Relaxed structures from a DFT study of the reaction SiH2CH3* → SiH(CH3)* + H* (decomposition of an adsorbed fragment; the group's H moves to a surface Si atom that is bonded to its site, and its Si atom bonds to a surface Si atom that is bonded to its site) at neighbouring atoms of two dimers in one row (Si-SiH2CH3 and Si-H) on otherwise clean Si(001)-2×1

They can include metastable forms and reference structures, such as a clean host or a free molecule. Learned potentials proposed many of the starting structures, and made any amorphous part.

A slab (CH38Si113), relaxed in r2SCAN+rVV10 with the first 64 atoms held:
152
Lattice="15.3748 0 0 0 15.3748 0 0 0 25" pbc="T T F"
H 1.922 0.789 6
H 5.766 0.789 6
H 9.609 0.789 6
H 13.453 0.789 6
H 1.922 3.055 6
H 5.766 3.055 6
H 9.609 3.055 6
H 13.453 3.055 6
H 1.922 4.633 6
H 5.766 4.633 6
H 9.609 4.633 6
H 13.453 4.633 6
H 1.922 6.899 6
H 5.766 6.899 6
H 9.609 6.899 6
H 13.453 6.899 6
H 1.922 8.476 6
H 5.766 8.476 6
H 9.609 8.476 6
H 13.453 8.476 6
H 1.922 10.742 6
H 5.766 10.742 6
H 9.609 10.742 6
H 13.453 10.742 6
H 1.922 12.32 6
H 5.766 12.32 6
H 9.609 12.32 6
H 13.453 12.32 6
H 1.922 14.586 6
H 5.766 14.586 6
H 9.609 14.586 6
H 13.453 14.586 6
Si 1.922 1.922 6.968
Si 5.766 1.922 6.968
Si 9.609 1.922 6.968
Si 13.453 1.922 6.968
Si 1.922 5.766 6.968
Si 5.766 5.766 6.968
Si 9.609 5.766 6.968
Si 13.453 5.766 6.968
Si 1.922 9.609 6.968
Si 5.766 9.609 6.968
Si 9.609 9.609 6.968
Si 13.453 9.609 6.968
Si 1.922 13.453 6.968
Si 5.766 13.453 6.968
Si 9.609 13.453 6.968
Si 13.453 13.453 6.968
Si 0 1.922 8.327
Si 3.844 1.922 8.327
Si 7.687 1.922 8.327
Si 11.531 1.922 8.327
Si 0 5.766 8.327
Si 3.844 5.766 8.327
Si 7.687 5.766 8.327
Si 11.531 5.766 8.327
Si 0 9.609 8.327
Si 3.844 9.609 8.327
Si 7.687 9.609 8.327
Si 11.531 9.609 8.327
Si 0 13.453 8.327
Si 3.844 13.453 8.327
Si 7.687 13.453 8.327
Si 11.531 13.453 8.327
Si 3.898 0.003 9.675
Si 7.663 -0.001 9.681
Si 15.357 0.001 9.68
Si 3.864 3.844 9.689
Si 7.627 3.844 9.686
Si 11.545 3.841 9.686
Si 15.312 3.843 9.681
Si 3.909 7.685 9.678
Si 7.681 7.694 9.699
Si 11.59 7.692 9.69
Si 15.363 7.685 9.684
Si 3.862 11.53 9.683
Si 7.629 11.529 9.682
Si 11.552 11.53 9.681
Si 15.314 11.53 9.678
Si 11.587 15.373 9.684
Si 1.948 0.003 10.939
Si 9.628 0.004 10.944
Si 1.891 3.846 10.941
Si 9.581 3.854 10.949
Si 1.958 7.683 10.94
Si 1.893 11.53 10.938
Si 9.587 11.511 10.941
Si 9.65 7.701 10.98
Si 5.78 0.013 11.126
Si 13.481 0.007 11.132
Si 13.425 3.843 11.138
Si 5.741 3.853 11.149
Si 5.787 7.678 11.137
Si 13.486 7.676 11.135
Si 5.74 11.523 11.138
Si 13.43 11.525 11.134
Si 9.611 13.437 12.244
Si 1.916 1.923 12.267
Si 9.604 1.922 12.274
Si 1.926 5.765 12.275
Si 9.594 5.765 12.28
Si 1.924 9.608 12.264
Si 9.598 9.637 12.324
Si 1.916 13.453 12.261
Si 5.758 1.923 12.547
Si 13.45 1.923 12.548
Si 13.448 5.759 12.549
Si 5.753 9.597 12.542
Si 13.471 9.599 12.534
Si 5.73 13.464 12.516
Si 13.469 13.455 12.526
Si 5.785 5.77 12.568
Si 7.759 13.43 13.739
Si 3.731 1.819 13.8
Si 11.421 1.821 13.799
Si 0.1 2.029 13.805
Si 7.778 2.046 13.812
Si 0.101 5.653 13.801
Si 7.826 5.738 13.8
Si 3.747 5.875 13.809
Si 11.421 5.86 13.8
Si 3.734 9.496 13.803
Si 11.477 9.456 13.827
Si 7.769 9.556 13.796
Si 0.111 9.712 13.795
Si 0.106 13.346 13.799
Si 3.724 13.566 13.8
Si 11.439 13.555 13.758
Si 0.988 0.002 14.535
Si 8.7 0.038 14.53
Si 10.524 3.849 14.53
Si 2.852 3.851 14.538
Si 0.985 7.68 14.533
Si 2.851 11.529 14.529
Si 10.732 11.497 14.554
Si 8.428 7.662 15.037
Si 8.385 11.513 14.951
Si 8.302 3.879 15.218
Si 10.867 7.66 15.246
Si 10.921 15.36 15.235
Si 3.212 0.005 15.263
Si 0.627 3.843 15.263
Si 3.204 7.686 15.262
Si 0.627 11.528 15.255
H 8.036 11.581 16.398
H 6.061 6.971 16.973
Si 7.403 7.597 17.149
H 7.18 8.994 17.619
H 8.588 5.62 18.053
C 8.427 6.644 18.392
H 9.402 7.115 18.528
H 7.921 6.611 19.359

A slab (CH38Si113), relaxed in r2SCAN+rVV10 with the first 64 atoms held:
152
Lattice="15.3748 0 0 0 15.3748 0 0 0 25" pbc="T T F"
H 1.922 0.789 6
H 5.766 0.789 6
H 9.609 0.789 6
H 13.453 0.789 6
H 1.922 3.055 6
H 5.766 3.055 6
H 9.609 3.055 6
H 13.453 3.055 6
H 1.922 4.633 6
H 5.766 4.633 6
H 9.609 4.633 6
H 13.453 4.633 6
H 1.922 6.899 6
H 5.766 6.899 6
H 9.609 6.899 6
H 13.453 6.899 6
H 1.922 8.476 6
H 5.766 8.476 6
H 9.609 8.476 6
H 13.453 8.476 6
H 1.922 10.742 6
H 5.766 10.742 6
H 9.609 10.742 6
H 13.453 10.742 6
H 1.922 12.32 6
H 5.766 12.32 6
H 9.609 12.32 6
H 13.453 12.32 6
H 1.922 14.586 6
H 5.766 14.586 6
H 9.609 14.586 6
H 13.453 14.586 6
Si 1.922 1.922 6.968
Si 5.766 1.922 6.968
Si 9.609 1.922 6.968
Si 13.453 1.922 6.968
Si 1.922 5.766 6.968
Si 5.766 5.766 6.968
Si 9.609 5.766 6.968
Si 13.453 5.766 6.968
Si 1.922 9.609 6.968
Si 5.766 9.609 6.968
Si 9.609 9.609 6.968
Si 13.453 9.609 6.968
Si 1.922 13.453 6.968
Si 5.766 13.453 6.968
Si 9.609 13.453 6.968
Si 13.453 13.453 6.968
Si 0 1.922 8.327
Si 3.844 1.922 8.327
Si 7.687 1.922 8.327
Si 11.531 1.922 8.327
Si 0 5.766 8.327
Si 3.844 5.766 8.327
Si 7.687 5.766 8.327
Si 11.531 5.766 8.327
Si 0 9.609 8.327
Si 3.844 9.609 8.327
Si 7.687 9.609 8.327
Si 11.531 9.609 8.327
Si 0 13.453 8.327
Si 3.844 13.453 8.327
Si 7.687 13.453 8.327
Si 11.531 13.453 8.327
Si 3.898 0 9.676
Si 7.668 -0.001 9.689
Si 11.566 -0.001 9.698
Si 15.347 0 9.688
Si 3.868 3.843 9.685
Si 7.639 3.844 9.683
Si 11.56 3.844 9.674
Si 15.324 3.843 9.673
Si 3.898 7.687 9.676
Si 7.668 7.687 9.688
Si 11.567 7.687 9.698
Si 15.348 7.688 9.688
Si 3.869 11.531 9.686
Si 7.643 11.532 9.687
Si 11.559 11.532 9.676
Si 15.323 11.531 9.674
Si 1.946 0 10.938
Si 1.898 3.844 10.939
Si 9.603 3.85 10.933
Si 1.947 7.688 10.938
Si 1.898 11.53 10.939
Si 9.607 11.533 10.942
Si 9.614 7.685 10.982
Si 9.614 15.371 10.986
Si 5.78 0 11.127
Si 13.464 0 11.145
Si 5.749 3.843 11.138
Si 13.443 3.844 11.118
Si 5.78 7.687 11.128
Si 13.465 7.687 11.144
Si 5.751 11.53 11.141
Si 13.441 11.53 11.122
Si 1.921 1.922 12.265
Si 9.603 1.946 12.268
Si 9.607 5.744 12.281
Si 1.922 5.766 12.265
Si 1.922 9.609 12.267
Si 9.605 9.629 12.273
Si 9.607 13.434 12.294
Si 1.923 13.453 12.264
Si 5.754 1.917 12.538
Si 13.465 1.934 12.536
Si 5.758 5.768 12.539
Si 13.464 5.751 12.536
Si 5.76 9.603 12.541
Si 13.461 9.62 12.539
Si 13.469 13.442 12.541
Si 5.753 13.458 12.54
Si 3.735 1.813 13.799
Si 7.789 1.947 13.769
Si 0.108 2.034 13.8
Si 11.428 1.959 13.76
Si 0.108 5.654 13.798
Si 7.793 5.745 13.772
Si 11.433 5.739 13.769
Si 3.738 5.876 13.799
Si 3.738 9.498 13.8
Si 7.798 9.628 13.772
Si 11.423 9.632 13.767
Si 0.106 9.719 13.8
Si 0.112 13.34 13.8
Si 7.781 13.433 13.781
Si 11.445 13.425 13.791
Si 3.734 13.563 13.8
Si 0.986 0.001 14.532
Si 2.857 3.845 14.532
Si 0.985 7.686 14.532
Si 2.858 11.529 14.532
Si 10.762 0.008 14.85
Si 8.457 0.004 14.871
Si 8.391 7.685 14.927
Si 10.849 7.684 14.918
Si 8.39 3.846 15.018
Si 10.785 3.847 14.977
Si 8.389 11.53 15.014
Si 10.788 11.526 14.976
Si 3.209 0.001 15.261
Si 0.634 3.844 15.261
Si 3.21 7.687 15.261
Si 0.635 11.529 15.262
H 7.848 3.839 16.407
H 7.85 11.524 16.405
Si 9.626 7.617 16.891
H 9.629 6.264 17.512
H 9.701 9.976 17.638
C 9.645 9.008 18.136
H 8.74 8.983 18.745
H 10.512 8.907 18.791

A slab (CH38Si113), relaxed in r2SCAN+rVV10 with the first 64 atoms held:
152
Lattice="15.3748 0 0 0 15.3748 0 0 0 25" pbc="T T F"
H 1.922 0.789 6
H 5.766 0.789 6
H 9.609 0.789 6
H 13.453 0.789 6
H 1.922 3.055 6
H 5.766 3.055 6
H 9.609 3.055 6
H 13.453 3.055 6
H 1.922 4.633 6
H 5.766 4.633 6
H 9.609 4.633 6
H 13.453 4.633 6
H 1.922 6.899 6
H 5.766 6.899 6
H 9.609 6.899 6
H 13.453 6.899 6
H 1.922 8.476 6
H 5.766 8.476 6
H 9.609 8.476 6
H 13.453 8.476 6
H 1.922 10.742 6
H 5.766 10.742 6
H 9.609 10.742 6
H 13.453 10.742 6
H 1.922 12.32 6
H 5.766 12.32 6
H 9.609 12.32 6
H 13.453 12.32 6
H 1.922 14.586 6
H 5.766 14.586 6
H 9.609 14.586 6
H 13.453 14.586 6
Si 1.922 1.922 6.968
Si 5.766 1.922 6.968
Si 9.609 1.922 6.968
Si 13.453 1.922 6.968
Si 1.922 5.766 6.968
Si 5.766 5.766 6.968
Si 9.609 5.766 6.968
Si 13.453 5.766 6.968
Si 1.922 9.609 6.968
Si 5.766 9.609 6.968
Si 9.609 9.609 6.968
Si 13.453 9.609 6.968
Si 1.922 13.453 6.968
Si 5.766 13.453 6.968
Si 9.609 13.453 6.968
Si 13.453 13.453 6.968
Si 0 1.922 8.327
Si 3.844 1.922 8.327
Si 7.687 1.922 8.327
Si 11.531 1.922 8.327
Si 0 5.766 8.327
Si 3.844 5.766 8.327
Si 7.687 5.766 8.327
Si 11.531 5.766 8.327
Si 0 9.609 8.327
Si 3.844 9.609 8.327
Si 7.687 9.609 8.327
Si 11.531 9.609 8.327
Si 0 13.453 8.327
Si 3.844 13.453 8.327
Si 7.687 13.453 8.327
Si 11.531 13.453 8.327
Si 3.904 0.004 9.686
Si 7.668 0.004 9.698
Si 11.547 0.007 9.716
Si 15.342 0.001 9.691
Si 3.869 3.837 9.679
Si 7.648 3.84 9.684
Si 11.576 3.831 9.663
Si 15.33 3.841 9.671
Si 3.893 7.694 9.666
Si 7.662 7.692 9.672
Si 11.592 7.702 9.674
Si 15.356 7.691 9.681
Si 3.872 11.527 9.695
Si 7.639 11.526 9.695
Si 11.535 11.522 9.695
Si 15.314 11.53 9.677
Si 1.944 0.001 10.939
Si 1.904 3.842 10.936
Si 9.627 3.806 10.917
Si 1.948 7.692 10.935
Si 9.632 7.727 10.917
Si 1.891 11.534 10.937
Si 9.593 0.023 11.029
Si 9.58 11.5 10.988
Si 5.747 3.827 11.126
Si 13.451 3.837 11.116
Si 5.77 7.704 11.105
Si 13.478 7.695 11.13
Si 13.428 11.527 11.129
Si 5.79 0.011 11.153
Si 13.456 0.002 11.151
Si 5.756 11.52 11.162
Si 9.702 5.765 12.117
Si 1.921 1.923 12.266
Si 1.935 5.768 12.255
Si 1.91 9.613 12.263
Si 9.562 9.578 12.339
Si 9.588 13.43 12.293
Si 1.916 13.454 12.267
Si 9.573 1.969 12.369
Si 13.463 1.936 12.549
Si 5.75 5.774 12.468
Si 13.493 5.76 12.505
Si 13.443 9.611 12.544
Si 13.453 13.441 12.544
Si 5.772 1.934 12.583
Si 5.768 9.583 12.572
Si 5.754 13.458 12.552
Si 7.867 5.768 13.49
Si 11.453 5.772 13.686
Si 3.732 1.816 13.803
Si 0.112 2.039 13.803
Si 11.445 1.963 13.819
Si 0.121 5.656 13.784
Si 3.754 5.881 13.782
Si 3.726 9.503 13.793
Si 11.411 9.582 13.795
Si 0.094 9.724 13.799
Si 0.101 13.345 13.802
Si 7.778 13.422 13.799
Si 11.419 13.412 13.778
Si 3.729 13.565 13.804
Si 7.762 2.031 13.922
Si 7.764 9.514 13.901
Si 0.981 0.002 14.536
Si 2.863 3.854 14.526
Si 0.981 7.693 14.52
Si 2.85 11.533 14.535
Si 8.449 0.01 14.894
Si 10.745 -0.001 14.856
Si 10.794 3.915 14.921
Si 8.412 4.072 15.02
Si 8.406 7.47 15.01
Si 10.808 7.626 14.964
Si 8.375 11.497 15.042
Si 10.771 11.501 14.969
Si 3.202 7.69 15.244
Si 3.204 0.004 15.264
Si 0.642 3.856 15.259
Si 0.626 11.532 15.261
H 5.371 5.595 16.249
H 11.367 7.576 16.347
H 7.868 11.548 16.443
Si 7.822 5.771 16.637
C 6.017 5.695 17.124
H 5.714 6.595 17.662
H 5.851 4.83 17.771
H 8.665 5.79 17.869

A slab (CH38Si113), relaxed in r2SCAN+rVV10 with the first 64 atoms held:
152
Lattice="15.3748 0 0 0 15.3748 0 0 0 25" pbc="T T F"
H 1.922 0.789 6
H 5.766 0.789 6
H 9.609 0.789 6
H 13.453 0.789 6
H 1.922 3.055 6
H 5.766 3.055 6
H 9.609 3.055 6
H 13.453 3.055 6
H 1.922 4.633 6
H 5.766 4.633 6
H 9.609 4.633 6
H 13.453 4.633 6
H 1.922 6.899 6
H 5.766 6.899 6
H 9.609 6.899 6
H 13.453 6.899 6
H 1.922 8.476 6
H 5.766 8.476 6
H 9.609 8.476 6
H 13.453 8.476 6
H 1.922 10.742 6
H 5.766 10.742 6
H 9.609 10.742 6
H 13.453 10.742 6
H 1.922 12.32 6
H 5.766 12.32 6
H 9.609 12.32 6
H 13.453 12.32 6
H 1.922 14.586 6
H 5.766 14.586 6
H 9.609 14.586 6
H 13.453 14.586 6
Si 1.922 1.922 6.968
Si 5.766 1.922 6.968
Si 9.609 1.922 6.968
Si 13.453 1.922 6.968
Si 1.922 5.766 6.968
Si 5.766 5.766 6.968
Si 9.609 5.766 6.968
Si 13.453 5.766 6.968
Si 1.922 9.609 6.968
Si 5.766 9.609 6.968
Si 9.609 9.609 6.968
Si 13.453 9.609 6.968
Si 1.922 13.453 6.968
Si 5.766 13.453 6.968
Si 9.609 13.453 6.968
Si 13.453 13.453 6.968
Si 0 1.922 8.327
Si 3.844 1.922 8.327
Si 7.687 1.922 8.327
Si 11.531 1.922 8.327
Si 0 5.766 8.327
Si 3.844 5.766 8.327
Si 7.687 5.766 8.327
Si 11.531 5.766 8.327
Si 0 9.609 8.327
Si 3.844 9.609 8.327
Si 7.687 9.609 8.327
Si 11.531 9.609 8.327
Si 0 13.453 8.327
Si 3.844 13.453 8.327
Si 7.687 13.453 8.327
Si 11.531 13.453 8.327
Si 3.897 0 9.674
Si 7.672 0 9.687
Si 11.577 0 9.695
Si 15.349 0 9.686
Si 3.865 3.843 9.686
Si 7.637 3.844 9.683
Si 11.558 3.842 9.677
Si 15.319 3.841 9.676
Si 3.901 7.688 9.678
Si 7.669 7.688 9.689
Si 11.568 7.687 9.698
Si 15.35 7.688 9.687
Si 3.866 11.531 9.686
Si 7.637 11.531 9.683
Si 11.558 11.533 9.677
Si 15.319 11.533 9.677
Si 1.946 0 10.937
Si 1.895 3.843 10.94
Si 9.598 3.851 10.935
Si 1.948 7.687 10.938
Si 1.895 11.531 10.94
Si 9.598 11.525 10.935
Si 9.624 0.001 10.977
Si 9.616 7.688 10.983
Si 5.782 0 11.121
Si 13.472 0 11.146
Si 5.747 3.845 11.137
Si 13.438 3.835 11.128
Si 5.784 7.688 11.133
Si 13.468 7.687 11.141
Si 5.748 11.528 11.139
Si 13.437 11.537 11.129
Si 1.921 1.919 12.265
Si 9.638 1.946 12.275
Si 9.608 5.748 12.28
Si 1.924 5.766 12.266
Si 1.924 9.608 12.265
Si 9.61 9.629 12.281
Si 9.636 13.431 12.273
Si 1.921 13.454 12.264
Si 5.752 1.913 12.531
Si 5.762 5.767 12.544
Si 13.467 5.752 12.531
Si 5.764 9.607 12.547
Si 13.463 9.619 12.534
Si 5.75 13.461 12.532
Si 13.453 13.451 12.55
Si 13.452 1.924 12.551
Si 3.735 1.81 13.8
Si 11.424 1.874 13.805
Si 0.106 2.027 13.799
Si 7.786 1.967 13.767
Si 0.108 5.654 13.798
Si 7.8 5.742 13.777
Si 11.437 5.736 13.761
Si 3.739 5.876 13.8
Si 3.738 9.501 13.802
Si 7.804 9.635 13.781
Si 11.433 9.637 13.769
Si 0.107 9.717 13.796
Si 0.106 13.346 13.798
Si 7.784 13.416 13.766
Si 11.424 13.508 13.801
Si 3.733 13.564 13.801
Si 0.989 -0.001 14.536
Si 8.764 0.004 14.531
Si 2.858 3.845 14.531
Si 0.984 7.685 14.532
Si 2.852 11.53 14.533
Si 8.398 7.686 14.928
Si 10.855 7.682 14.915
Si 8.434 3.847 15.02
Si 10.826 3.824 14.955
Si 8.436 11.536 15.016
Si 10.83 11.558 14.953
Si 10.968 0.002 15.192
Si 3.215 0 15.265
Si 0.635 3.841 15.255
Si 3.209 7.688 15.26
Si 0.627 11.53 15.255
H 7.879 3.82 16.404
H 7.883 11.56 16.401
Si 9.638 7.617 16.892
H 9.635 6.268 17.522
H 9.75 9.981 17.619
C 9.658 9.019 18.125
H 8.739 9.023 18.712
H 10.507 8.905 18.802

A slab (CH38Si113), relaxed in r2SCAN+rVV10 with the first 64 atoms held:
152
Lattice="15.3748 0 0 0 15.3748 0 0 0 25" pbc="T T F"
H 1.922 0.789 6
H 5.766 0.789 6
H 9.609 0.789 6
H 13.453 0.789 6
H 1.922 3.055 6
H 5.766 3.055 6
H 9.609 3.055 6
H 13.453 3.055 6
H 1.922 4.633 6
H 5.766 4.633 6
H 9.609 4.633 6
H 13.453 4.633 6
H 1.922 6.899 6
H 5.766 6.899 6
H 9.609 6.899 6
H 13.453 6.899 6
H 1.922 8.476 6
H 5.766 8.476 6
H 9.609 8.476 6
H 13.453 8.476 6
H 1.922 10.742 6
H 5.766 10.742 6
H 9.609 10.742 6
H 13.453 10.742 6
H 1.922 12.32 6
H 5.766 12.32 6
H 9.609 12.32 6
H 13.453 12.32 6
H 1.922 14.586 6
H 5.766 14.586 6
H 9.609 14.586 6
H 13.453 14.586 6
Si 1.922 1.922 6.968
Si 5.766 1.922 6.968
Si 9.609 1.922 6.968
Si 13.453 1.922 6.968
Si 1.922 5.766 6.968
Si 5.766 5.766 6.968
Si 9.609 5.766 6.968
Si 13.453 5.766 6.968
Si 1.922 9.609 6.968
Si 5.766 9.609 6.968
Si 9.609 9.609 6.968
Si 13.453 9.609 6.968
Si 1.922 13.453 6.968
Si 5.766 13.453 6.968
Si 9.609 13.453 6.968
Si 13.453 13.453 6.968
Si 0 1.922 8.327
Si 3.844 1.922 8.327
Si 7.687 1.922 8.327
Si 11.531 1.922 8.327
Si 0 5.766 8.327
Si 3.844 5.766 8.327
Si 7.687 5.766 8.327
Si 11.531 5.766 8.327
Si 0 9.609 8.327
Si 3.844 9.609 8.327
Si 7.687 9.609 8.327
Si 11.531 9.609 8.327
Si 0 13.453 8.327
Si 3.844 13.453 8.327
Si 7.687 13.453 8.327
Si 11.531 13.453 8.327
Si 3.905 0.004 9.685
Si 7.673 0.003 9.698
Si 11.557 0.007 9.714
Si 15.343 0.001 9.691
Si 3.864 3.837 9.678
Si 7.64 3.842 9.678
Si 11.574 3.83 9.666
Si 15.324 3.839 9.674
Si 3.894 7.694 9.667
Si 7.663 7.692 9.672
Si 11.593 7.701 9.674
Si 15.357 7.691 9.679
Si 3.87 11.527 9.696
Si 7.638 11.526 9.695
Si 11.535 11.523 9.697
Si 15.31 11.532 9.68
Si 1.946 0.002 10.938
Si 1.899 3.842 10.937
Si 9.615 3.812 10.909
Si 1.949 7.692 10.934
Si 9.632 7.724 10.917
Si 1.89 11.535 10.939
Si 9.604 0.015 11.023
Si 9.577 11.496 10.99
Si 5.793 0.011 11.147
Si 5.744 3.831 11.123
Si 13.446 3.83 11.124
Si 5.773 7.705 11.107
Si 13.482 7.694 11.128
Si 13.425 11.533 11.138
Si 13.463 0.001 11.155
Si 5.756 11.518 11.161
Si 9.707 5.766 12.121
Si 1.921 1.923 12.267
Si 1.936 5.768 12.255
Si 1.913 9.612 12.263
Si 9.566 9.573 12.34
Si 9.618 13.425 12.299
Si 1.919 13.456 12.266
Si 9.594 1.97 12.351
Si 5.752 5.775 12.47
Si 13.495 5.76 12.504
Si 13.446 9.609 12.541
Si 5.753 13.46 12.545
Si 5.771 1.935 12.574
Si 13.447 1.927 12.562
Si 5.773 9.585 12.576
Si 13.443 13.448 12.559
Si 7.871 5.772 13.492
Si 11.46 5.765 13.689
Si 3.735 1.817 13.801
Si 11.421 1.895 13.83
Si 0.108 2.035 13.804
Si 0.122 5.655 13.785
Si 3.755 5.882 13.781
Si 3.729 9.503 13.793
Si 11.416 9.581 13.789
Si 0.096 9.722 13.798
Si 0.102 13.351 13.801
Si 7.777 13.401 13.794
Si 11.416 13.48 13.818
Si 3.732 13.567 13.804
Si 7.761 2.058 13.916
Si 7.772 9.518 13.906
Si 0.993 0.004 14.535
Si 2.865 3.854 14.525
Si 0.983 7.692 14.52
Si 2.854 11.534 14.534
Si 8.704 0.024 14.581
Si 10.828 3.889 14.91
Si 8.451 4.082 15.017
Si 8.415 7.471 15.014
Si 10.817 7.625 14.963
Si 8.417 11.495 15.045
Si 10.809 11.517 14.953
Si 3.205 7.69 15.244
Si 10.917 15.373 15.153
Si 3.216 0.005 15.266
Si 0.644 3.853 15.256
Si 0.631 11.534 15.252
H 5.386 5.587 16.23
H 11.374 7.578 16.348
H 7.899 11.563 16.441
Si 7.833 5.765 16.639
C 6.024 5.68 17.11
H 5.856 4.809 17.748
H 5.716 6.574 17.654
H 8.666 5.784 17.878

A slab (CH38Si113), relaxed in r2SCAN+rVV10 with the first 64 atoms held:
152
Lattice="15.3748 0 0 0 15.3748 0 0 0 25" pbc="T T F"
H 1.922 0.789 6
H 5.766 0.789 6
H 9.609 0.789 6
H 13.453 0.789 6
H 1.922 3.055 6
H 5.766 3.055 6
H 9.609 3.055 6
H 13.453 3.055 6
H 1.922 4.633 6
H 5.766 4.633 6
H 9.609 4.633 6
H 13.453 4.633 6
H 1.922 6.899 6
H 5.766 6.899 6
H 9.609 6.899 6
H 13.453 6.899 6
H 1.922 8.476 6
H 5.766 8.476 6
H 9.609 8.476 6
H 13.453 8.476 6
H 1.922 10.742 6
H 5.766 10.742 6
H 9.609 10.742 6
H 13.453 10.742 6
H 1.922 12.32 6
H 5.766 12.32 6
H 9.609 12.32 6
H 13.453 12.32 6
H 1.922 14.586 6
H 5.766 14.586 6
H 9.609 14.586 6
H 13.453 14.586 6
Si 1.922 1.922 6.968
Si 5.766 1.922 6.968
Si 9.609 1.922 6.968
Si 13.453 1.922 6.968
Si 1.922 5.766 6.968
Si 5.766 5.766 6.968
Si 9.609 5.766 6.968
Si 13.453 5.766 6.968
Si 1.922 9.609 6.968
Si 5.766 9.609 6.968
Si 9.609 9.609 6.968
Si 13.453 9.609 6.968
Si 1.922 13.453 6.968
Si 5.766 13.453 6.968
Si 9.609 13.453 6.968
Si 13.453 13.453 6.968
Si 0 1.922 8.327
Si 3.844 1.922 8.327
Si 7.687 1.922 8.327
Si 11.531 1.922 8.327
Si 0 5.766 8.327
Si 3.844 5.766 8.327
Si 7.687 5.766 8.327
Si 11.531 5.766 8.327
Si 0 9.609 8.327
Si 3.844 9.609 8.327
Si 7.687 9.609 8.327
Si 11.531 9.609 8.327
Si 0 13.453 8.327
Si 3.844 13.453 8.327
Si 7.687 13.453 8.327
Si 11.531 13.453 8.327
Si 3.896 0 9.673
Si 7.673 0 9.686
Si 11.577 0 9.696
Si 15.348 0 9.687
Si 3.865 3.843 9.685
Si 7.637 3.844 9.683
Si 11.558 3.842 9.678
Si 15.319 3.841 9.676
Si 3.901 7.687 9.678
Si 7.669 7.687 9.688
Si 11.568 7.687 9.698
Si 15.349 7.688 9.687
Si 3.865 11.531 9.686
Si 7.637 11.531 9.682
Si 11.559 11.533 9.678
Si 15.318 11.533 9.678
Si 1.946 0.001 10.937
Si 1.895 3.844 10.939
Si 9.598 3.851 10.937
Si 1.947 7.688 10.938
Si 1.895 11.531 10.94
Si 9.598 11.525 10.935
Si 9.624 0.001 10.977
Si 9.614 7.687 10.982
Si 5.783 0.001 11.118
Si 13.472 0 11.149
Si 5.748 3.847 11.136
Si 13.438 3.834 11.129
Si 5.784 7.687 11.131
Si 13.468 7.687 11.142
Si 5.748 11.527 11.137
Si 13.437 11.538 11.132
Si 1.923 1.921 12.265
Si 9.637 1.945 12.276
Si 9.608 5.747 12.281
Si 1.924 5.766 12.266
Si 1.923 9.608 12.267
Si 9.607 9.627 12.278
Si 9.638 13.431 12.273
Si 1.923 13.455 12.264
Si 5.753 1.914 12.528
Si 5.762 5.767 12.543
Si 13.467 5.752 12.532
Si 5.763 9.605 12.545
Si 13.463 9.62 12.537
Si 5.75 13.462 12.527
Si 13.452 1.924 12.554
Si 13.453 13.451 12.555
Si 3.738 1.813 13.798
Si 11.423 1.873 13.807
Si 0.109 2.027 13.801
Si 7.783 1.969 13.767
Si 0.109 5.654 13.799
Si 7.799 5.742 13.777
Si 11.437 5.736 13.762
Si 3.74 5.878 13.799
Si 3.74 9.497 13.8
Si 7.802 9.633 13.779
Si 11.429 9.635 13.768
Si 0.108 9.719 13.801
Si 0.11 13.348 13.801
Si 7.782 13.415 13.761
Si 11.423 13.507 13.806
Si 3.737 13.565 13.798
Si 1 0 14.533
Si 8.757 0.004 14.529
Si 2.86 3.846 14.531
Si 0.987 7.686 14.532
Si 2.862 11.53 14.53
Si 8.396 7.686 14.93
Si 10.854 7.682 14.916
Si 8.434 3.848 15.021
Si 10.826 3.824 14.956
Si 8.43 11.535 15.012
Si 10.823 11.556 14.951
Si 10.958 0.002 15.193
Si 3.225 0.002 15.264
Si 0.638 3.841 15.257
Si 3.212 7.687 15.262
Si 0.641 11.533 15.256
H 7.881 3.819 16.405
H 7.876 11.561 16.397
Si 9.639 7.618 16.892
H 9.638 6.267 17.517
H 9.713 9.981 17.63
C 9.661 9.014 18.131
H 8.759 8.99 18.745
H 10.531 8.917 18.783
